Relaxed structures from a DFT study of CH3CH2CH2CH adsorbed on Ru(10-15)

They can include metastable forms and reference structures, such as a clean host or a free molecule. Learned potentials proposed many of the starting structures, and made any amorphous part.

A slab (C4H8Ru80), relaxed in rev-vdW-DF2 with the first 40 atoms held:
92
Lattice="12.5651 0 0 -1.1695 10.7792 0 0 0 25" pbc="T T F"
Ru 6.883 0.747 6
Ru 6.591 3.442 6
Ru 6.299 6.136 6
Ru 6.006 8.831 6
Ru 0.308 0.034 6.134
Ru 0.016 2.728 6.134
Ru -0.276 5.423 6.134
Ru -0.569 8.118 6.134
Ru 4.544 1.856 6.803
Ru 4.252 4.551 6.803
Ru 3.96 7.246 6.803
Ru 3.667 9.941 6.803
Ru 10.535 1.143 6.937
Ru 10.242 3.838 6.937
Ru 9.95 6.533 6.937
Ru 9.657 9.227 6.937
Ru 2.498 0.271 7.607
Ru 2.205 2.966 7.607
Ru 1.913 5.661 7.607
Ru 1.621 8.355 7.607
Ru 8.196 2.252 7.741
Ru 7.903 4.947 7.741
Ru 7.611 7.642 7.741
Ru 7.318 10.337 7.741
Ru 0.159 1.381 8.411
Ru -0.134 4.075 8.411
Ru -0.426 6.77 8.411
Ru -0.718 9.465 8.411
Ru 6.149 0.667 8.544
Ru 5.857 3.362 8.544
Ru 5.564 6.057 8.544
Ru 5.272 8.752 8.544
Ru 10.385 2.49 9.214
Ru 10.092 5.185 9.214
Ru 9.8 7.88 9.214
Ru 9.508 10.574 9.214
Ru 3.81 1.777 9.348
Ru 3.518 4.471 9.348
Ru 3.225 7.166 9.348
Ru 2.933 9.861 9.348
Ru 8.347 0.91 10.009
Ru 8.056 3.601 10.01
Ru 7.762 6.292 10.01
Ru 7.476 8.991 10.017
Ru 1.765 0.193 10.11
Ru 1.475 2.886 10.11
Ru 1.182 5.579 10.111
Ru 0.889 8.276 10.112
Ru 6.003 2.01 10.791
Ru 5.711 4.715 10.791
Ru 5.413 7.412 10.802
Ru 5.125 10.092 10.798
Ru 11.971 1.302 10.934
Ru 11.674 3.994 10.936
Ru 11.387 6.687 10.932
Ru 11.09 9.383 10.934
Ru 3.056 8.511 11.609
Ru 3.924 0.416 11.658
Ru 9.631 2.41 11.74
Ru 3.631 3.121 11.653
Ru 9.339 5.102 11.739
Ru 3.341 5.825 11.652
Ru 9.038 7.797 11.746
Ru 8.745 10.494 11.747
Ru 1.578 1.538 12.324
Ru 1.287 4.224 12.322
Ru 0.994 6.924 12.318
Ru 0.697 9.618 12.318
Ru 7.545 0.811 12.479
Ru 7.258 3.515 12.465
Ru 6.96 6.217 12.481
Ru 6.723 8.909 12.456
Ru 11.895 2.655 13.081
Ru 11.601 5.352 13.079
Ru 11.302 8.04 13.078
Ru 11.008 10.737 13.077
Ru 5.322 1.933 13.225
Ru 5.034 4.639 13.223
Ru 4.737 7.25 13.303
Ru 4.43 10.113 13.292
C 4.414 8.672 14.733
H 2.265 8.421 14.946
H 3.969 5.888 15.338
H 5.343 8.773 15.337
H 2.2 5.901 15.511
C 3.153 8.573 15.585
C 3.139 6.059 16.065
H 3.004 9.544 16.095
C 3.218 7.463 16.65
H 3.227 5.281 16.838
H 4.143 7.58 17.241
H 2.379 7.611 17.35

A slab (C4H8Ru80), relaxed in rev-vdW-DF2 with the first 40 atoms held:
92
Lattice="12.5651 0 0 -1.1695 10.7792 0 0 0 25" pbc="T T F"
Ru 6.883 0.747 6
Ru 6.591 3.442 6
Ru 6.299 6.136 6
Ru 6.006 8.831 6
Ru 0.308 0.034 6.134
Ru 0.016 2.728 6.134
Ru -0.276 5.423 6.134
Ru -0.569 8.118 6.134
Ru 4.544 1.856 6.803
Ru 4.252 4.551 6.803
Ru 3.96 7.246 6.803
Ru 3.667 9.941 6.803
Ru 10.535 1.143 6.937
Ru 10.242 3.838 6.937
Ru 9.95 6.533 6.937
Ru 9.657 9.227 6.937
Ru 2.498 0.271 7.607
Ru 2.205 2.966 7.607
Ru 1.913 5.661 7.607
Ru 1.621 8.355 7.607
Ru 8.196 2.252 7.741
Ru 7.903 4.947 7.741
Ru 7.611 7.642 7.741
Ru 7.318 10.337 7.741
Ru 0.159 1.381 8.411
Ru -0.134 4.075 8.411
Ru -0.426 6.77 8.411
Ru -0.718 9.465 8.411
Ru 6.149 0.667 8.544
Ru 5.857 3.362 8.544
Ru 5.564 6.057 8.544
Ru 5.272 8.752 8.544
Ru 10.385 2.49 9.214
Ru 10.092 5.185 9.214
Ru 9.8 7.88 9.214
Ru 9.508 10.574 9.214
Ru 3.81 1.777 9.348
Ru 3.518 4.471 9.348
Ru 3.225 7.166 9.348
Ru 2.933 9.861 9.348
Ru 8.336 0.905 9.986
Ru 8.055 3.6 10.009
Ru 7.765 6.296 10.009
Ru 7.472 8.992 10.008
Ru 1.772 0.194 10.135
Ru 1.479 2.885 10.128
Ru 1.187 5.58 10.113
Ru 0.89 8.277 10.113
Ru 6.002 2.015 10.795
Ru 5.712 4.712 10.794
Ru 5.425 7.405 10.791
Ru 5.129 10.097 10.792
Ru 11.954 1.308 10.933
Ru 11.679 3.994 10.923
Ru 11.377 6.689 10.941
Ru 11.102 9.383 10.934
Ru 3.927 0.426 11.647
Ru 3.634 3.119 11.648
Ru 3.341 5.814 11.644
Ru 3.047 8.508 11.647
Ru 9.626 2.406 11.722
Ru 9.339 5.099 11.734
Ru 9.043 7.804 11.74
Ru 8.744 10.493 11.735
Ru 1.304 4.275 12.311
Ru 0.989 6.915 12.321
Ru 0.737 9.575 12.316
Ru 1.598 1.522 12.358
Ru 7.553 0.816 12.465
Ru 7.255 3.516 12.47
Ru 6.968 6.21 12.47
Ru 6.672 8.903 12.472
Ru 11.605 5.345 13.083
Ru 11.312 8.03 13.084
Ru 10.975 10.647 13.143
Ru 5.328 1.941 13.231
Ru 11.816 2.715 13.171
Ru 5.031 4.633 13.228
Ru 4.736 7.329 13.225
Ru 4.447 10.029 13.226
C 0.474 1.438 14.2
H 1.607 1.682 14.316
H 9.907 1.598 14.959
H 10.937 3.108 14.964
H 10.667 10.573 15.056
C -0.044 0.691 15.402
C 10.517 2.259 15.593
H 0.765 0.191 15.958
C 11.617 1.514 16.332
H 9.84 2.795 16.275
H 12.259 2.226 16.877
H 11.169 0.843 17.084

A slab (C4H8Ru80), relaxed in rev-vdW-DF2 with the first 40 atoms held:
92
Lattice="12.5651 0 0 -1.1695 10.7792 0 0 0 25" pbc="T T F"
Ru 6.883 0.747 6
Ru 6.591 3.442 6
Ru 6.299 6.136 6
Ru 6.006 8.831 6
Ru 0.308 0.034 6.134
Ru 0.016 2.728 6.134
Ru -0.276 5.423 6.134
Ru -0.569 8.118 6.134
Ru 4.544 1.856 6.803
Ru 4.252 4.551 6.803
Ru 3.96 7.246 6.803
Ru 3.667 9.941 6.803
Ru 10.535 1.143 6.937
Ru 10.242 3.838 6.937
Ru 9.95 6.533 6.937
Ru 9.657 9.227 6.937
Ru 2.498 0.271 7.607
Ru 2.205 2.966 7.607
Ru 1.913 5.661 7.607
Ru 1.621 8.355 7.607
Ru 8.196 2.252 7.741
Ru 7.903 4.947 7.741
Ru 7.611 7.642 7.741
Ru 7.318 10.337 7.741
Ru 0.159 1.381 8.411
Ru -0.134 4.075 8.411
Ru -0.426 6.77 8.411
Ru -0.718 9.465 8.411
Ru 6.149 0.667 8.544
Ru 5.857 3.362 8.544
Ru 5.564 6.057 8.544
Ru 5.272 8.752 8.544
Ru 10.385 2.49 9.214
Ru 10.092 5.185 9.214
Ru 9.8 7.88 9.214
Ru 9.508 10.574 9.214
Ru 3.81 1.777 9.348
Ru 3.518 4.471 9.348
Ru 3.225 7.166 9.348
Ru 2.933 9.861 9.348
Ru 8.355 0.906 10.018
Ru 8.054 3.602 10.009
Ru 7.764 6.295 10.009
Ru 7.471 8.985 10.008
Ru 1.769 0.189 10.112
Ru 1.47 2.888 10.11
Ru 1.183 5.581 10.112
Ru 0.887 8.274 10.109
Ru 5.989 2.007 10.815
Ru 5.707 4.705 10.791
Ru 5.416 7.409 10.79
Ru 5.125 10.1 10.79
Ru 11.964 1.298 10.933
Ru 11.676 3.997 10.935
Ru 11.382 6.687 10.936
Ru 11.095 9.381 10.932
Ru 3.938 0.425 11.617
Ru 3.619 3.123 11.627
Ru 9.623 2.41 11.742
Ru 9.339 5.104 11.74
Ru 3.34 5.812 11.653
Ru 9.048 7.796 11.739
Ru 3.043 8.516 11.654
Ru 8.749 10.485 11.745
Ru 1.571 1.535 12.312
Ru 1.281 4.232 12.324
Ru 0.992 6.917 12.325
Ru 0.705 9.62 12.319
Ru 7.6 0.821 12.455
Ru 7.251 3.518 12.473
Ru 6.96 6.201 12.467
Ru 6.665 8.91 12.475
Ru 11.89 2.653 13.077
Ru 11.599 5.35 13.082
Ru 11.306 8.046 13.08
Ru 11.007 10.735 13.078
Ru 5.032 4.637 13.221
Ru 4.735 7.329 13.225
Ru 5.348 1.972 13.305
Ru 4.475 9.941 13.298
C 5.659 0.572 14.777
H 3.92 1.891 14.777
H 1.891 10.324 14.774
H 6.582 0.557 15.378
C 4.416 1.086 15.451
H 1.624 1.452 15.575
C 3.296 0.07 15.721
C 2.038 0.716 16.285
H 4.669 1.642 16.37
H 2.522 10.083 16.409
H 0.089 10.742 16.474
H 2.243 1.238 17.233

A slab (C4H8Ru80), relaxed in rev-vdW-DF2 with the first 40 atoms held:
92
Lattice="12.5651 0 0 -1.1695 10.7792 0 0 0 25" pbc="T T F"
Ru 6.883 0.747 6
Ru 6.591 3.442 6
Ru 6.299 6.136 6
Ru 6.006 8.831 6
Ru 0.308 0.034 6.134
Ru 0.016 2.728 6.134
Ru -0.276 5.423 6.134
Ru -0.569 8.118 6.134
Ru 4.544 1.856 6.803
Ru 4.252 4.551 6.803
Ru 3.96 7.246 6.803
Ru 3.667 9.941 6.803
Ru 10.535 1.143 6.937
Ru 10.242 3.838 6.937
Ru 9.95 6.533 6.937
Ru 9.657 9.227 6.937
Ru 2.498 0.271 7.607
Ru 2.205 2.966 7.607
Ru 1.913 5.661 7.607
Ru 1.621 8.355 7.607
Ru 8.196 2.252 7.741
Ru 7.903 4.947 7.741
Ru 7.611 7.642 7.741
Ru 7.318 10.337 7.741
Ru 0.159 1.381 8.411
Ru -0.134 4.075 8.411
Ru -0.426 6.77 8.411
Ru -0.718 9.465 8.411
Ru 6.149 0.667 8.544
Ru 5.857 3.362 8.544
Ru 5.564 6.057 8.544
Ru 5.272 8.752 8.544
Ru 10.385 2.49 9.214
Ru 10.092 5.185 9.214
Ru 9.8 7.88 9.214
Ru 9.508 10.574 9.214
Ru 3.81 1.777 9.348
Ru 3.518 4.471 9.348
Ru 3.225 7.166 9.348
Ru 2.933 9.861 9.348
Ru 8.35 0.91 10.008
Ru 8.054 3.6 10.006
Ru 7.764 6.296 10.019
Ru 7.47 8.994 10.013
Ru 1.767 0.192 10.111
Ru 1.472 2.884 10.107
Ru 1.18 5.581 10.111
Ru 0.889 8.278 10.111
Ru 6.005 2.024 10.791
Ru 5.701 4.711 10.799
Ru 5.415 7.411 10.812
Ru 5.123 10.095 10.789
Ru 11.97 1.302 10.934
Ru 11.68 3.993 10.932
Ru 11.385 6.688 10.934
Ru 11.094 9.385 10.931
Ru 3.628 3.125 11.646
Ru 3.339 5.812 11.61
Ru 3.929 0.419 11.654
Ru 9.633 2.411 11.74
Ru 9.335 5.102 11.742
Ru 9.04 7.797 11.745
Ru 3.045 8.506 11.657
Ru 8.751 10.494 11.744
Ru 1.579 1.531 12.323
Ru 1.288 4.23 12.316
Ru 0.995 6.922 12.319
Ru 0.698 9.618 12.326
Ru 7.553 0.82 12.464
Ru 7.249 3.521 12.479
Ru 7.01 6.213 12.462
Ru 6.703 8.936 12.463
Ru 11.892 2.656 13.079
Ru 11.594 5.348 13.078
Ru 11.297 8.042 13.078
Ru 11.011 10.739 13.078
Ru 5.328 1.944 13.226
Ru 4.443 10.047 13.222
Ru 5.033 4.528 13.288
Ru 4.694 7.398 13.312
C 4.625 5.88 14.722
H 7.394 6.091 14.698
H 5.56 7.874 14.918
H 3.634 5.655 15.154
C 5.505 6.812 15.483
H 7.811 8.446 15.499
C 6.978 6.446 15.675
C 7.83 7.593 16.198
H 7.034 5.561 16.333
H 8.879 7.283 16.312
H 5.036 7.134 16.428
H 7.47 7.944 17.178

A slab (C4H8Ru80), relaxed in rev-vdW-DF2 with the first 40 atoms held:
92
Lattice="12.5651 0 0 -1.1695 10.7792 0 0 0 25" pbc="T T F"
Ru 6.883 0.747 6
Ru 6.591 3.442 6
Ru 6.299 6.136 6
Ru 6.006 8.831 6
Ru 0.308 0.034 6.134
Ru 0.016 2.728 6.134
Ru -0.276 5.423 6.134
Ru -0.569 8.118 6.134
Ru 4.544 1.856 6.803
Ru 4.252 4.551 6.803
Ru 3.96 7.246 6.803
Ru 3.667 9.941 6.803
Ru 10.535 1.143 6.937
Ru 10.242 3.838 6.937
Ru 9.95 6.533 6.937
Ru 9.657 9.227 6.937
Ru 2.498 0.271 7.607
Ru 2.205 2.966 7.607
Ru 1.913 5.661 7.607
Ru 1.621 8.355 7.607
Ru 8.196 2.252 7.741
Ru 7.903 4.947 7.741
Ru 7.611 7.642 7.741
Ru 7.318 10.337 7.741
Ru 0.159 1.381 8.411
Ru -0.134 4.075 8.411
Ru -0.426 6.77 8.411
Ru -0.718 9.465 8.411
Ru 6.149 0.667 8.544
Ru 5.857 3.362 8.544
Ru 5.564 6.057 8.544
Ru 5.272 8.752 8.544
Ru 10.385 2.49 9.214
Ru 10.092 5.185 9.214
Ru 9.8 7.88 9.214
Ru 9.508 10.574 9.214
Ru 3.81 1.777 9.348
Ru 3.518 4.471 9.348
Ru 3.225 7.166 9.348
Ru 2.933 9.861 9.348
Ru 8.346 0.907 10.006
Ru 8.058 3.598 10.008
Ru 7.763 6.292 10.013
Ru 7.471 8.991 10.019
Ru 1.764 0.192 10.107
Ru 1.475 2.885 10.11
Ru 1.182 5.578 10.112
Ru 0.887 8.275 10.111
Ru 6.006 2.007 10.791
Ru 5.707 4.715 10.79
Ru 5.416 7.398 10.814
Ru 5.118 10.097 10.799
Ru 11.971 1.301 10.933
Ru 11.677 3.993 10.933
Ru 11.389 6.686 10.932
Ru 11.091 9.384 10.932
Ru 3.921 0.42 11.647
Ru 3.046 8.515 11.608
Ru 9.633 2.407 11.739
Ru 3.635 3.129 11.653
Ru 9.337 5.101 11.745
Ru 3.337 5.82 11.657
Ru 9.039 7.799 11.744
Ru 8.748 10.494 11.744
Ru 1.578 1.536 12.323
Ru 1.287 4.228 12.325
Ru 0.997 6.925 12.32
Ru 0.697 9.616 12.317
Ru 7.544 0.81 12.479
Ru 7.26 3.515 12.464
Ru 7.002 6.184 12.464
Ru 6.717 8.909 12.463
Ru 11.892 2.654 13.079
Ru 11.595 5.348 13.078
Ru 11.298 8.042 13.076
Ru 11.009 10.738 13.077
Ru 5.327 1.94 13.226
Ru 5.034 4.616 13.222
Ru 4.707 7.255 13.313
Ru 4.422 10.135 13.286
C 4.287 8.721 14.71
H 7.101 9.012 14.727
H 5.637 6.992 14.947
H 3.262 8.728 15.121
C 5.337 8.013 15.499
C 6.681 8.711 15.72
H 7.407 7.992 16.136
H 5.883 10.685 16.14
H 4.926 7.61 16.441
C 6.561 9.949 16.598
H 7.541 10.428 16.734
H 6.165 9.691 17.593
